Relaxed point defects in Y2W2O9 (P21/c)

Each is one defect in a periodic cell, named by the atoms that it adds and removes. Nearby atoms may have rearranged, and its site needn't be the most stable one. Unless it was free, the lattice is the bulk crystal's, which may come from another functional.

One O vacancy (O71W16Y16, charge +2), loosely relaxed in r2SCAN:
103
Lattice="-4.7046 0 -8.6834 7.5366 -9.6274 0.0031 -7.5366 -9.6274 -0.0031" pbc="T T T"
W -5.252 -7.462 -8.494
W -5.419 -17.108 -8.35
Y -6.527 -13.965 -8.103
O -5.595 -11.596 -8.088
Y -6.302 -4.17 -8.132
O -5.584 -1.94 -8.117
O -2.843 -10.838 -7.978
O -10.38 -10.718 -8.01
O -1.294 -8.575 -7.923
O -8.76 -8.472 -7.801
O -4.57 -5.825 -7.804
O -4.724 -15.406 -7.718
O 0.533 -6.58 -7.551
O -7.011 -6.331 -7.616
O -3.332 -3.504 -7.474
O -3.304 -13.246 -7.423
O -1.853 -5.719 -7.364
O -8.145 -12.367 -7.291
Y -7.203 -10.191 -7.339
Y 0.323 -10.199 -7.322
O -0.569 -12.438 -7.249
O 2.354 -8.736 -7.083
O -5.245 -8.616 -7.106
O -2.299 -15.793 -6.86
W -1.114 -7.304 -6.679
W -8.316 -7.122 -6.693
W -2.163 -12.099 -6.37
W -2.188 -2.445 -6.373
O -5.739 -13.479 -5.937
O -5.597 -3.992 -5.932
O -2.7 -7.589 -5.764
O -9.017 -10.49 -5.692
O -1.454 -10.535 -5.676
Y -3.585 -5.39 -5.72
Y -3.874 -14.812 -5.57
O -3.895 -11.377 -5.557
O 0.058 -8.365 -5.623
O -7.545 -8.336 -5.523
O -3.9 -1.796 -5.528
O 1.274 -10.692 -5.28
O -6.236 -10.542 -5.29
O -2.031 -13.355 -5.1
O -0.392 -5.978 -5.051
O -1.997 -3.73 -5.141
O -0.358 -15.571 -5.012
Y -4.338 -9.133 -4.967
Y 3.032 -9.298 -4.901
O 2.368 -6.897 -4.919
O -5.208 -6.779 -4.922
W -5.486 -12.211 -4.676
W 2.088 -12.369 -4.648
W 0.731 -6.988 -4.013
W -6.744 -6.951 -3.931
O -2.703 -15.597 -3.672
O -4.322 -13.288 -3.705
O 0.515 -12.543 -3.741
O -7.049 -12.384 -3.737
Y -7.942 -10.069 -3.733
Y -0.361 -10.11 -3.727
O -2.674 -5.893 -3.56
O -4.266 -3.712 -3.639
O 1.492 -8.692 -3.39
O -5.986 -8.617 -3.371
O -0.82 -7.879 -3.184
O -0.796 -17.484 -3.144
O 2.778 -10.953 -3.099
O -4.733 -10.897 -3.127
O 4.326 -8.771 -3.097
Y -1.102 -13.906 -2.98
O -3.269 -8.696 -2.988
Y -1.05 -4.248 -3.004
O -1.984 -11.666 -2.929
O -2.024 -2.061 -2.939
O 0.972 -5.715 -2.767
O 0.966 -15.316 -2.681
W -2.534 -16.812 -2.359
W -2.541 -7.148 -2.292
W -3.576 -11.938 -2.055
W 3.947 -12.052 -2.028
O 0.513 -10.554 -1.595
O -7.026 -10.439 -1.605
O 3.42 -6.889 -1.47
O -2.915 -13.558 -1.386
Y 2.579 -9.151 -1.426
O -1.403 -15.725 -1.297
Y -5.035 -9.014 -1.309
O -4.086 -6.796 -1.343
O -1.276 -6.115 -1.273
O -2.802 -3.954 -1.342
O 2.259 -12.751 -1.16
O -5.268 -12.623 -1.194
O -0.037 -3.769 -1.003
O -0.128 -13.464 -0.936
O 4.118 -10.771 -0.78
O -3.411 -10.674 -0.8
O 5.687 -8.489 -0.704
O -1.862 -8.432 -0.689
O 0.967 -7.797 -0.659
O 0.905 -17.23 -0.554
Y 1.874 -5.177 -0.649
Y 1.67 -14.927 -0.499
W 0.716 -2.08 -0.357
W 0.684 -11.804 -0.327

One O vacancy (O71W16Y16, charge +1, atomic moments summing to 0.9 μB), loosely relaxed in r2SCAN:
103
Lattice="-4.7046 0 -8.6834 7.5366 -9.6274 0.0031 -7.5366 -9.6274 -0.0031" pbc="T T T"
W -5.294 -7.455 -8.458
W -5.421 -17.103 -8.359
Y -6.528 -13.962 -8.11
O -5.603 -11.592 -8.089
Y -6.319 -4.206 -8.115
O -5.583 -1.944 -8.112
O -2.851 -10.828 -7.98
O -10.377 -10.742 -8.002
O -1.294 -8.573 -7.924
O -8.762 -8.527 -7.842
O -4.55 -5.814 -7.805
O -4.735 -15.399 -7.731
O 0.529 -6.576 -7.553
O -6.941 -6.324 -7.574
O -3.337 -3.51 -7.467
O -3.31 -13.234 -7.427
O -1.852 -5.719 -7.362
O -8.145 -12.378 -7.284
O -0.573 -12.427 -7.255
Y -7.232 -10.164 -7.329
Y 0.324 -10.2 -7.324
O 2.352 -8.732 -7.087
O -5.231 -8.646 -7.105
O -2.314 -15.778 -6.939
W -1.113 -7.3 -6.68
W -8.341 -7.133 -6.674
W -2.169 -12.092 -6.371
W -2.187 -2.454 -6.37
O -5.724 -13.488 -5.945
O -5.593 -3.984 -5.925
O -2.69 -7.596 -5.761
O -9.017 -10.512 -5.671
O -1.446 -10.53 -5.68
Y -3.602 -5.402 -5.718
Y -3.846 -14.825 -5.599
O -3.885 -11.38 -5.552
O 0.065 -8.361 -5.627
O -7.537 -8.357 -5.513
O -3.903 -1.791 -5.524
O 1.273 -10.684 -5.279
O -6.229 -10.558 -5.289
O -2.023 -13.356 -5.111
O -0.388 -5.973 -5.061
O -2.007 -3.737 -5.133
O -0.306 -15.551 -5.024
Y 3.03 -9.292 -4.903
Y -4.365 -9.108 -4.946
O 2.375 -6.895 -4.922
O -5.167 -6.811 -4.912
W -5.479 -12.222 -4.678
W 2.091 -12.361 -4.643
W 0.732 -6.984 -4.022
W -6.741 -6.941 -3.93
O -2.694 -15.586 -3.674
O -4.312 -13.301 -3.714
O 0.513 -12.532 -3.741
O -7.044 -12.404 -3.743
Y -7.911 -10.052 -3.737
Y -0.369 -10.108 -3.728
O -2.67 -5.887 -3.573
O -4.268 -3.704 -3.631
O 1.486 -8.687 -3.393
O -5.981 -8.623 -3.351
O -0.82 -7.873 -3.197
O -0.817 -17.489 -3.149
O -4.735 -10.913 -3.128
O 2.77 -10.947 -3.095
O 4.298 -8.767 -3.091
Y -1.089 -13.912 -2.988
O -3.26 -8.702 -2.975
Y -1.062 -4.244 -2.995
O -1.986 -11.675 -2.936
O -2.025 -2.051 -2.931
O 0.967 -5.707 -2.781
O 0.951 -15.307 -2.667
W -2.527 -16.814 -2.373
W -2.537 -7.137 -2.297
W -3.581 -11.953 -2.058
W 3.943 -12.035 -2.022
O -7.019 -10.457 -1.6
O 0.502 -10.544 -1.595
O 3.418 -6.888 -1.478
O -2.904 -13.568 -1.392
Y 2.552 -9.12 -1.412
O -4.089 -6.78 -1.362
O -1.409 -15.727 -1.292
Y -5.005 -9.005 -1.268
O -1.284 -6.1 -1.294
O -2.81 -3.939 -1.336
O 2.255 -12.742 -1.157
O -5.264 -12.648 -1.192
O -0.046 -3.777 -0.998
O -0.129 -13.458 -0.937
O 4.107 -10.75 -0.777
O -3.399 -10.699 -0.799
O 5.683 -8.491 -0.705
O -1.853 -8.425 -0.705
O 0.944 -7.749 -0.653
O 0.896 -17.231 -0.561
Y 1.849 -5.214 -0.645
Y 1.686 -14.93 -0.493
W 0.716 -2.097 -0.352
W 0.675 -11.797 -0.326

One Y vacancy (O72W16Y15, charge -3), loosely relaxed in r2SCAN:
103
Lattice="-4.7046 0 -8.6834 7.5366 -9.6274 0.0031 -7.5366 -9.6274 -0.0031" pbc="T T T"
W -5.402 -17.07 -8.389
W -5.36 -7.485 -8.389
Y -6.423 -13.955 -8.083
Y -6.497 -4.352 -8.114
O -5.598 -1.954 -8.091
O -5.589 -11.638 -8.045
O -10.393 -10.769 -8.015
O -2.874 -10.819 -7.891
O -8.799 -8.568 -7.922
O -1.217 -8.534 -7.833
O -4.586 -15.435 -7.738
O -4.65 -5.792 -7.708
O -6.986 -6.553 -7.528
O 0.583 -6.519 -7.507
O -3.342 -3.52 -7.453
O -1.838 -15.333 -7.362
O -3.319 -13.203 -7.389
O -8.122 -12.411 -7.276
Y -7.176 -10.211 -7.325
Y 0.3 -10.156 -7.301
O -1.896 -5.7 -7.341
O -0.587 -12.424 -7.233
O -5.19 -8.768 -7.116
O 2.288 -8.724 -7.116
W -8.627 -7.284 -6.684
W -1.122 -7.253 -6.64
W -2.174 -12.096 -6.352
W -2.186 -2.465 -6.378
O -5.635 -3.925 -5.983
O -5.618 -13.573 -5.909
O -2.703 -17.203 -5.81
Y -3.569 -15.015 -5.696
O -8.958 -10.526 -5.712
O -2.717 -7.592 -5.747
Y -3.662 -5.382 -5.695
O -1.437 -10.532 -5.641
O -7.494 -8.357 -5.6
O 0.063 -8.329 -5.57
O -3.877 -11.391 -5.474
O -3.853 -1.752 -5.549
O 1.309 -10.653 -5.306
O -6.227 -10.634 -5.282
O -0.398 -15.592 -5.055
O -2.017 -13.367 -5.081
O -2.011 -3.741 -5.133
Y -4.364 -9.146 -4.966
O -0.433 -5.978 -5.026
Y 3.131 -9.176 -4.91
O -5.204 -6.83 -4.929
O 2.339 -6.734 -4.925
W 2.093 -12.327 -4.665
W -5.44 -12.307 -4.649
W -6.816 -6.959 -3.994
W 0.767 -6.995 -4.014
O -7.036 -12.475 -3.752
O 0.513 -12.519 -3.762
Y -7.903 -10.065 -3.754
Y -0.295 -10.076 -3.721
O -4.281 -3.745 -3.723
O -2.618 -15.55 -3.558
O -4.287 -13.315 -3.619
O -2.693 -5.912 -3.568
O 1.481 -8.643 -3.487
O -5.981 -8.658 -3.423
O 2.805 -10.976 -3.184
O 4.424 -8.682 -3.191
O -0.868 -7.887 -3.158
O -0.716 -17.494 -3.126
O -4.771 -10.934 -3.075
O -3.281 -8.758 -3.001
Y -1.116 -4.255 -2.976
O -2.001 -2.018 -2.952
Y -1.087 -13.923 -2.922
O -2.025 -11.682 -2.933
O 0.96 -15.293 -2.76
O 0.877 -5.695 -2.75
W -2.621 -16.836 -2.262
W -2.523 -7.191 -2.32
W -3.591 -11.996 -2.024
W 3.944 -11.885 -2.008
O 0.34 -10.596 -1.602
O -7.051 -10.513 -1.606
Y -5.04 -9.071 -1.389
O -4.14 -6.871 -1.442
O 3.446 -6.668 -1.431
O -2.864 -3.89 -1.375
O -1.322 -15.721 -1.252
O -2.841 -13.545 -1.317
O -5.292 -12.71 -1.172
O 2.262 -12.667 -1.161
O -1.415 -6.079 -1.236
O -0.075 -13.444 -0.93
O -0.119 -3.816 -0.948
O -3.426 -10.716 -0.777
O 4.224 -10.756 -0.719
O -1.864 -8.478 -0.707
O 5.676 -8.445 -0.741
O 0.912 -17.298 -0.572
Y 1.766 -14.883 -0.6
O 0.85 -7.554 -0.624
Y 1.712 -5.331 -0.601
W 0.712 -11.73 -0.32
W 0.675 -2.149 -0.332

One W vacancy (O72W15Y16, charge -6), loosely relaxed in r2SCAN:
103
Lattice="-4.7046 0 -8.6834 7.5366 -9.6274 0.0031 -7.5366 -9.6274 -0.0031" pbc="T T T"
W -5.349 -17.123 -8.382
W -5.34 -7.493 -8.277
Y -6.359 -13.958 -8.168
O -5.618 -11.547 -8.089
O -2.78 -10.611 -8.102
Y -6.51 -4.359 -8.093
O -5.609 -1.893 -8.089
O -10.401 -10.746 -7.979
O -8.772 -8.546 -7.906
O -1.253 -8.523 -7.89
O -4.604 -15.423 -7.818
O -4.516 -5.815 -7.734
O -3.481 -13.192 -7.623
O -6.886 -6.589 -7.485
O 0.594 -6.513 -7.542
O -1.862 -15.413 -7.406
O -0.455 -12.779 -7.394
O -3.346 -3.493 -7.448
O -8.133 -12.331 -7.266
Y -7.158 -10.136 -7.295
O -1.781 -5.635 -7.348
Y -0.65 -10.815 -7.071
O -5.062 -8.744 -7.021
O 2.479 -8.602 -7.033
W -1.021 -7.239 -6.685
W -8.689 -7.281 -6.611
W -2.186 -2.369 -6.407
O -5.567 -3.938 -5.969
O -5.756 -13.614 -5.933
O -2.646 -7.464 -5.782
O -2.664 -17.329 -5.727
Y -3.412 -14.576 -5.728
O -9.039 -10.454 -5.667
Y -3.562 -5.318 -5.734
O -4.076 -11.541 -5.618
O -7.424 -8.371 -5.619
O -3.93 -1.682 -5.572
O 0.109 -8.187 -5.549
O -6.342 -10.658 -5.305
O 1.161 -10.643 -5.294
O -1.773 -10.14 -5.25
O -0.449 -15.683 -5.069
O -2.029 -3.651 -5.145
O -1.959 -13.45 -4.951
Y -3.78 -9.443 -5.035
O -5.212 -6.618 -4.953
O -0.401 -5.844 -4.956
Y 3.106 -9.158 -4.928
O 2.357 -6.695 -4.88
W -5.451 -12.303 -4.729
W 2.053 -12.274 -4.72
W -6.728 -7.022 -4.069
W 0.789 -6.905 -4.018
O 0.549 -12.533 -3.751
O -7.074 -12.391 -3.71
Y -7.845 -10.117 -3.743
O -4.264 -3.645 -3.72
O -2.758 -15.618 -3.589
O -4.371 -13.316 -3.589
Y -0.367 -10.134 -3.606
O -2.676 -5.877 -3.559
O -5.982 -8.617 -3.405
O 1.503 -8.606 -3.384
O -0.864 -17.554 -3.193
O 2.769 -10.919 -3.164
Y -1.126 -13.928 -3.131
O -4.699 -10.894 -3.13
O -0.833 -7.852 -3.138
O 4.218 -8.772 -2.991
Y -1.022 -4.201 -3.031
O -2.008 -1.986 -2.965
O -3.223 -8.735 -2.934
O 0.918 -15.397 -2.769
O -2.001 -11.697 -2.804
O 0.933 -5.673 -2.694
W -2.529 -16.843 -2.318
W -2.478 -7.134 -2.303
W 3.93 -12.014 -2.081
W -3.623 -12.024 -2.022
O 0.553 -10.593 -1.561
O -7.017 -10.468 -1.584
O -2.784 -3.947 -1.499
Y -4.991 -9.067 -1.405
O 3.424 -6.87 -1.395
O -4.088 -6.844 -1.413
O -1.372 -15.729 -1.279
O -2.939 -13.607 -1.303
Y 2.415 -9.158 -1.333
O -5.304 -12.677 -1.152
O 2.325 -12.722 -1.211
O -1.346 -6.116 -1.212
O -0.131 -13.377 -1.086
O -0.103 -3.785 -0.958
O -3.471 -10.721 -0.773
O 4.087 -10.736 -0.827
O 5.734 -8.468 -0.719
O 0.931 -17.311 -0.631
Y 1.702 -14.858 -0.629
O -1.779 -8.516 -0.617
O 0.919 -7.649 -0.586
Y 1.817 -5.251 -0.595
W 0.615 -2.114 -0.297
W 0.757 -11.854 -0.131

One W vacancy (O72W15Y16, charge -5, atomic moments summing to 0.8 μB), loosely relaxed in r2SCAN:
103
Lattice="-4.7046 0 -8.6834 7.5366 -9.6274 0.0031 -7.5366 -9.6274 -0.0031" pbc="T T T"
W -5.374 -17.143 -8.398
W -5.344 -7.487 -8.283
Y -6.366 -13.951 -8.166
O -5.617 -11.555 -8.097
O -2.767 -10.629 -8.068
Y -6.51 -4.358 -8.053
O -5.637 -1.913 -8.097
O -10.406 -10.751 -7.988
O -8.786 -8.538 -7.905
O -1.246 -8.529 -7.89
O -4.604 -15.444 -7.801
O -4.532 -5.806 -7.733
O -3.504 -13.218 -7.616
O 0.596 -6.515 -7.561
O -6.904 -6.58 -7.488
O -3.34 -3.489 -7.46
O -1.881 -15.39 -7.398
O -1.78 -5.642 -7.354
O -8.13 -12.329 -7.27
Y -7.152 -10.132 -7.309
O -0.456 -12.838 -7.156
O 2.453 -8.634 -7.062
Y -0.64 -10.817 -7.009
O -5.078 -8.73 -7.012
W -1.019 -7.243 -6.688
W -8.694 -7.267 -6.619
W -2.179 -2.366 -6.412
O -5.715 -13.62 -5.94
O -5.526 -3.943 -5.949
Y -3.542 -14.717 -5.797
O -2.643 -7.463 -5.781
O -2.691 -17.281 -5.743
O -4.092 -11.485 -5.657
O -9.041 -10.446 -5.676
Y -3.551 -5.32 -5.736
O -7.441 -8.349 -5.617
O 0.123 -8.183 -5.556
O -3.93 -1.686 -5.565
O -6.356 -10.659 -5.305
O 1.169 -10.648 -5.271
O -1.757 -10.14 -5.238
O -0.457 -15.643 -5.07
O -1.966 -13.356 -5.074
O -2.028 -3.644 -5.145
Y -3.785 -9.401 -5.038
O -5.207 -6.636 -4.952
O -0.405 -5.847 -4.965
Y 3.093 -9.166 -4.94
O 2.353 -6.683 -4.893
W -5.423 -12.287 -4.741
W 2.07 -12.279 -4.701
W -6.737 -7.016 -4.083
W 0.779 -6.907 -4.02
O 0.544 -12.56 -3.754
O -4.253 -13.313 -3.675
O -7.036 -12.419 -3.718
Y -7.852 -10.125 -3.739
O -4.257 -3.643 -3.687
O -2.723 -15.561 -3.606
Y -0.367 -10.135 -3.589
O -2.675 -5.866 -3.554
O -5.995 -8.612 -3.408
O 1.505 -8.598 -3.383
O -0.874 -17.547 -3.213
Y -1.088 -13.93 -3.052
O -4.698 -10.91 -3.147
O 2.776 -10.918 -3.139
O -0.84 -7.848 -3.142
O 4.212 -8.751 -3.015
Y -1.02 -4.199 -3.022
O -2.002 -1.997 -2.953
O -3.236 -8.729 -2.926
O 0.9 -15.386 -2.783
O -1.988 -11.738 -2.828
O 0.931 -5.675 -2.699
W -2.531 -16.824 -2.35
W -2.484 -7.128 -2.301
W 3.938 -12.012 -2.057
W -3.621 -12.028 -2.024
O 0.572 -10.6 -1.553
O -7.026 -10.485 -1.585
Y -5.003 -9.063 -1.404
O 3.426 -6.861 -1.42
O -4.097 -6.838 -1.414
O -2.774 -3.929 -1.439
O -1.368 -15.72 -1.302
O -2.931 -13.61 -1.307
Y 2.434 -9.152 -1.33
O -5.295 -12.681 -1.186
O 2.33 -12.732 -1.184
O -1.35 -6.115 -1.209
O -0.127 -13.394 -1.082
O -0.094 -3.795 -0.95
O 4.099 -10.753 -0.786
O -3.458 -10.721 -0.79
O 5.713 -8.46 -0.756
O 0.913 -17.308 -0.642
Y 1.7 -14.876 -0.643
O -1.784 -8.514 -0.614
O 0.922 -7.651 -0.577
Y 1.815 -5.255 -0.596
W 0.603 -2.127 -0.292
W 0.775 -11.848 -0.11

One interstitial O atom (O73W16Y16, charge -2), loosely relaxed in r2SCAN:
105
Lattice="-4.7046 0 -8.6834 7.5366 -9.6274 0.0031 -7.5366 -9.6274 -0.0031" pbc="T T T"
W -5.349 -17.124 -8.343
W -5.383 -7.545 -8.332
Y -6.476 -14.013 -8.076
O -5.598 -11.614 -8.06
O -2.856 -10.775 -8.007
Y -6.451 -4.396 -8.023
O -5.586 -2.033 -8.023
O -10.335 -10.896 -7.884
O -1.251 -8.571 -7.901
O -8.785 -8.583 -7.839
O -4.6 -15.434 -7.71
O -4.575 -5.956 -7.62
O -3.282 -13.164 -7.464
O -6.957 -6.595 -7.505
O 0.616 -6.603 -7.5
Y 0.376 -10.221 -7.351
O -3.326 -3.596 -7.43
O -1.831 -15.352 -7.309
O -0.563 -12.41 -7.273
O -1.796 -5.739 -7.305
O -8.073 -12.453 -7.231
Y -7.2 -10.229 -7.241
O -5.199 -8.808 -7.063
O 2.395 -8.754 -7.075
W -8.63 -7.29 -6.6
W -1.096 -7.32 -6.624
W -2.153 -12.091 -6.38
W -2.154 -2.438 -6.402
O -5.455 -13.585 -6.054
O -5.63 -3.983 -5.898
O -2.689 -17.246 -5.728
Y -3.602 -15.019 -5.695
O -1.404 -10.523 -5.707
O -2.672 -7.64 -5.733
Y -3.589 -5.351 -5.682
O -8.918 -10.574 -5.595
O 0.088 -8.366 -5.58
O -7.436 -8.335 -5.573
O -3.819 -11.359 -5.544
O -3.913 -1.781 -5.477
O 1.296 -10.631 -5.297
O -6.192 -10.64 -5.233
O -1.994 -13.367 -5.129
O -2.077 -3.751 -5.138
O -0.429 -15.616 -5.004
O -0.396 -5.996 -5.045
Y -4.368 -9.184 -4.898
Y 3.185 -9.222 -4.911
O -5.197 -6.793 -4.877
O 2.34 -6.786 -4.899
W -5.393 -12.349 -4.738
W 2.084 -12.308 -4.661
O -7.023 -12.739 -4.108
W -6.786 -6.998 -3.985
W 0.752 -6.961 -3.995
O 0.451 -12.467 -3.788
Y -0.324 -10.122 -3.75
O -4.26 -13.355 -3.691
O -2.655 -5.891 -3.55
O -4.361 -3.708 -3.595
O -2.671 -15.561 -3.547
Y -7.777 -10.218 -3.485
O -5.992 -8.642 -3.358
O 1.52 -8.642 -3.389
O -0.826 -7.897 -3.166
O -2.306 -1.93 -3.182
O -0.827 -17.562 -3.14
O -4.811 -10.999 -3.109
O 2.635 -10.918 -3.072
Y -1.09 -13.89 -2.968
O 4.254 -8.76 -2.974
O -3.262 -8.743 -2.975
O -2.046 -11.684 -2.931
Y -0.99 -4.185 -2.838
O 0.902 -15.337 -2.732
O 0.936 -5.717 -2.714
W -2.511 -16.834 -2.295
W -2.506 -7.164 -2.311
W 3.905 -11.989 -2.072
W -3.628 -12.019 -2.017
O -0.294 -2.247 -2.049
O 0.439 -10.518 -1.574
O -2.861 -13.586 -1.351
Y 2.495 -9.097 -1.363
O 3.444 -6.893 -1.387
O -4.077 -6.799 -1.399
Y -4.959 -9.019 -1.253
O -2.789 -3.845 -1.328
O -1.362 -15.753 -1.227
O -5.287 -12.762 -1.178
O 2.202 -12.714 -1.179
O -6.785 -10.116 -1.176
O -1.35 -6.158 -1.213
O -0.134 -13.459 -0.928
O -3.431 -10.765 -0.76
O 4.098 -10.716 -0.806
O -1.87 -8.524 -0.667
O 5.739 -8.516 -0.677
O -0.067 -4.091 -0.714
O 0.959 -17.165 -0.556
Y 1.749 -14.91 -0.567
O 0.894 -7.719 -0.584
Y 1.768 -5.309 -0.507
W 0.624 -2.207 -0.388
W 0.674 -11.783 -0.324

One interstitial O atom (O73W16Y16, charge -1, atomic moments summing to 0.9 μB), loosely relaxed in r2SCAN:
105
Lattice="-4.7046 0 -8.6834 7.5366 -9.6274 0.0031 -7.5366 -9.6274 -0.0031" pbc="T T T"
W -5.348 -17.125 -8.365
W -5.386 -7.55 -8.347
Y -6.465 -14.018 -8.07
O -5.608 -11.61 -8.066
O -2.854 -10.781 -7.99
Y -6.438 -4.4 -8.044
O -5.584 -2.089 -7.983
O -8.798 -8.576 -7.875
O -1.24 -8.586 -7.913
O -10.315 -10.905 -7.825
O -4.606 -15.436 -7.716
O -4.591 -5.912 -7.683
O -6.952 -6.612 -7.508
O 0.611 -6.606 -7.518
O -3.307 -13.164 -7.444
O -3.346 -3.602 -7.408
O -1.837 -15.356 -7.318
O -0.579 -12.426 -7.259
Y -7.217 -10.231 -7.276
Y 0.372 -10.233 -7.316
O -1.818 -5.756 -7.345
O -8.08 -12.473 -7.203
O -5.209 -8.808 -7.074
O 2.387 -8.76 -7.097
W -8.638 -7.296 -6.626
W -1.093 -7.322 -6.649
W -2.162 -12.1 -6.365
W -2.154 -2.496 -6.365
O -5.494 -13.587 -6.002
O -5.633 -4.004 -5.889
O -2.676 -7.642 -5.756
O -2.688 -17.255 -5.741
Y -3.607 -15.023 -5.707
O -1.413 -10.533 -5.693
Y -3.602 -5.409 -5.706
O -8.954 -10.576 -5.618
O -7.47 -8.369 -5.573
O 0.086 -8.38 -5.595
O -3.842 -11.376 -5.512
O -3.888 -1.811 -5.445
O 1.317 -10.65 -5.284
O -6.216 -10.65 -5.248
O -2.009 -13.373 -5.11
O -0.398 -6.008 -5.068
O -2.072 -3.813 -5.122
O -0.416 -15.619 -5.035
Y -4.379 -9.194 -4.914
Y 3.178 -9.221 -4.928
O -5.198 -6.829 -4.897
O 2.343 -6.804 -4.92
W -5.418 -12.345 -4.696
W 2.094 -12.341 -4.648
O -7.053 -12.703 -4.019
W -6.793 -6.98 -3.996
W 0.754 -6.976 -4.019
O 0.469 -12.465 -3.76
Y -7.893 -10.103 -3.704
Y -0.321 -10.131 -3.746
O -2.681 -15.547 -3.561
O -4.284 -13.33 -3.635
O -2.637 -5.891 -3.563
O -4.359 -3.73 -3.579
O -6.027 -8.655 -3.361
O 1.527 -8.653 -3.395
O -0.832 -17.525 -3.166
O -0.824 -7.909 -3.178
O -4.823 -10.971 -3.066
O 2.708 -10.93 -3.055
O -2.19 -2.082 -3.104
Y -1.1 -13.877 -2.952
O 4.285 -8.767 -2.997
O -3.263 -8.738 -3
O -2.048 -11.671 -2.914
Y -1.069 -4.194 -2.898
O 0.914 -15.326 -2.749
O 0.927 -5.73 -2.742
W -2.525 -16.817 -2.305
W -2.484 -7.17 -2.328
W -3.628 -12.004 -2.001
W 3.913 -12.012 -2.031
O -0.041 -1.885 -1.999
O 0.468 -10.526 -1.574
Y 2.507 -9.108 -1.368
O 3.423 -6.89 -1.415
O -4.065 -6.816 -1.419
O -2.848 -13.567 -1.336
Y -4.941 -8.987 -1.334
O -2.822 -3.906 -1.307
O -1.367 -15.738 -1.249
O 2.23 -12.71 -1.156
O -1.342 -6.156 -1.224
O -5.265 -12.749 -1.108
O -0.113 -13.457 -0.925
O -6.851 -10.027 -0.903
O 4.142 -10.729 -0.791
O -0.085 -3.989 -0.837
O -3.444 -10.737 -0.749
O -1.856 -8.529 -0.689
O 5.731 -8.489 -0.707
O 0.961 -17.146 -0.583
Y 1.758 -14.909 -0.575
O 0.901 -7.722 -0.581
Y 1.742 -5.324 -0.563
W 0.673 -11.783 -0.307
W 0.676 -2.204 -0.274

One interstitial Y atom (O72W16Y17, charge +3), loosely relaxed in r2SCAN:
105
Lattice="-4.7046 0 -8.6834 7.5366 -9.6274 0.0031 -7.5366 -9.6274 -0.0031" pbc="T T T"
W -5.344 -17.049 -8.385
O -2.681 -10.838 -8.338
W -5.457 -7.425 -8.301
O -5.485 -11.473 -8.157
Y -6.447 -13.881 -8.108
O -10.379 -10.71 -8.096
Y -6.4 -4.313 -8.123
O -5.581 -1.984 -8.126
O -4.6 -15.381 -7.758
O -8.793 -8.504 -7.824
O -1.219 -8.431 -7.833
O -4.54 -5.811 -7.786
O -3.308 -13.108 -7.55
O 0.597 -6.463 -7.458
O -3.299 -3.477 -7.515
Y 0.439 -10.132 -7.435
O -6.932 -6.535 -7.4
O -1.851 -15.309 -7.271
O -8.083 -12.359 -7.29
O -0.54 -12.446 -7.307
Y -7.21 -10.177 -7.314
O -1.859 -5.626 -7.278
Y -3.142 -9.241 -7.063
O 2.346 -8.655 -7.082
O -5.29 -8.657 -6.897
W -8.67 -7.236 -6.563
W -0.957 -7.07 -6.589
W -2.136 -12.153 -6.482
W -2.166 -2.447 -6.401
O -5.545 -13.455 -6.021
O -1.421 -10.444 -5.964
O -5.588 -3.936 -5.984
O -2.722 -17.195 -5.706
Y -3.677 -14.974 -5.678
O -3.806 -11.147 -5.712
O -8.988 -10.487 -5.723
O -2.676 -7.556 -5.747
Y -3.663 -5.35 -5.633
O -3.852 -1.742 -5.593
O -7.515 -8.276 -5.462
O 0.051 -8.302 -5.518
O 1.329 -10.614 -5.359
O -2.027 -13.325 -5.163
O -6.282 -10.574 -5.213
O -1.997 -3.727 -5.169
Y 3.22 -9.19 -4.987
O -0.427 -5.92 -4.953
O -0.473 -15.501 -4.939
O 2.289 -6.74 -4.908
O -5.247 -6.774 -4.792
W 2.098 -12.284 -4.723
W -5.439 -12.23 -4.701
Y -4.658 -9.06 -4.573
W 0.759 -7 -3.956
Y -0.381 -10.073 -3.882
W -6.865 -6.879 -3.914
O -4.203 -13.21 -3.75
O -6.948 -12.602 -3.809
O 0.509 -12.478 -3.842
Y -8.031 -9.99 -3.72
O -4.247 -3.685 -3.745
O -2.769 -15.479 -3.533
O -2.687 -5.927 -3.52
O 1.536 -8.663 -3.423
O 2.825 -10.935 -3.169
O -6.151 -8.551 -3.17
O -0.901 -17.42 -3.114
Y -1.108 -13.857 -3.064
O -4.762 -10.886 -3.148
O -0.847 -7.912 -3.12
O -1.995 -11.625 -3.007
O 4.304 -8.72 -3.018
Y -1.039 -4.291 -3.025
O -1.966 -2.093 -3.014
O -3.306 -8.748 -2.871
O 0.884 -15.25 -2.666
O 0.934 -5.786 -2.651
W -2.587 -16.743 -2.285
W -2.52 -7.184 -2.262
W 3.995 -12.043 -2.111
W -3.559 -11.946 -2.082
O 0.471 -10.564 -1.775
O -7.092 -10.521 -1.659
Y 2.573 -9.14 -1.525
O -2.852 -13.51 -1.384
O 3.344 -6.882 -1.406
O -2.824 -3.961 -1.388
O 2.26 -12.76 -1.312
O -5.267 -12.65 -1.252
O -4.07 -6.82 -1.326
O -1.431 -15.708 -1.193
Y -5.042 -9.08 -1.199
O -1.307 -6.161 -1.178
O -0.139 -13.445 -1.02
O -0.069 -3.817 -0.996
O 4.193 -10.752 -0.884
O -3.385 -10.71 -0.804
O 0.923 -17.251 -0.579
Y 1.851 -14.905 -0.583
O -1.86 -8.499 -0.596
O 5.672 -8.45 -0.629
Y 1.833 -5.158 -0.597
W 0.666 -11.83 -0.547
W 0.69 -2.127 -0.388
O 0.925 -8.035 -0.262
